Relaxed crystal structures

ScZrF7 (Amm2), relaxed in r2SCAN:
{"group": "Amm2", "cell": {"a": 4.107, "b": 6.542, "c": 10.486}, "sites": [["Sc", "2a", 0, 0, 0.194], ["Zr", "2a", 0, 0, 0.8001], ["F", "2a", 0, 0, -0.0044], ["F", "4d", 0, 0.3114, 0.1427], ["F", "4d", 0, 0.1948, 0.3527], ["F", "2b", 0.5, 0, 0.1942], ["F", "2b", 0.5, 0, 0.8008]]}

YZrF7 (P21/m), relaxed in r2SCAN:
{"group": "P2_1/m", "cell": {"a": 6.01, "b": 5.82, "c": 8.231, "beta": 103.29}, "sites": [["Y", "2e", 0.1517, 0.25, 0.1891], ["Zr", "2e", 0.3171, 0.25, 0.7263], ["F", "2e", 0.3644, 0.25, 0.9754], ["F", "2e", 0.2723, 0.25, 0.4766], ["F", "4f", 0.5691, 0.0142, 0.7428], ["F", "4f", 0.0855, -0.0054, 0.7054], ["F", "2a", 0, 0, 0]]}

GaZrF7 (Cmme), relaxed in r2SCAN:
{"group": "Cmme", "cell": {"a": 11.857, "b": 7.172, "c": 5.057}, "sites": [["Zr", "4a", 0.25, 0, 0], ["Ga", "4d", 0, 0, 0.5], ["F", "4g", 0, 0.25, 0.6116], ["F", "8n", 0.2978, 0.25, 0.1984], ["F", "16o", 0.1135, 0.0606, 0.2498]]}

AlZrF7 (Cmme), relaxed in r2SCAN:
{"group": "Cmme", "cell": {"a": 11.69, "b": 7.074, "c": 4.96}, "sites": [["Zr", "4a", 0.25, 0, 0], ["Al", "4d", 0, 0, 0.5], ["F", "4g", 0, 0.25, 0.5949], ["F", "8n", 0.2946, 0.25, 0.2081], ["F", "16o", 0.1095, 0.0553, 0.2535]]}

AlGeF7 (Imma), relaxed in r2SCAN:
{"group": "Imma", "cell": {"a": 6.831, "b": 10.114, "c": 6.576}, "sites": [["Al", "4c", 0.25, 0.25, 0.25], ["Ge", "4b", 0, 0, 0.5], ["F", "4e", 0, 0.25, 0.1668], ["F", "8h", 0, 0.4478, 0.7474], ["F", "16j", 0.1927, 0.3754, 0.438]]}

AlSiF7 (Imma), relaxed in r2SCAN:
{"group": "Imma", "cell": {"a": 6.738, "b": 9.785, "c": 6.398}, "sites": [["Al", "4c", 0.25, 0.25, 0.25], ["Si", "4b", 0, 0, 0.5], ["F", "4e", 0, 0.25, 0.1554], ["F", "8h", 0, 0.4497, 0.7386], ["F", "16j", 0.1841, 0.3794, 0.4411]]}
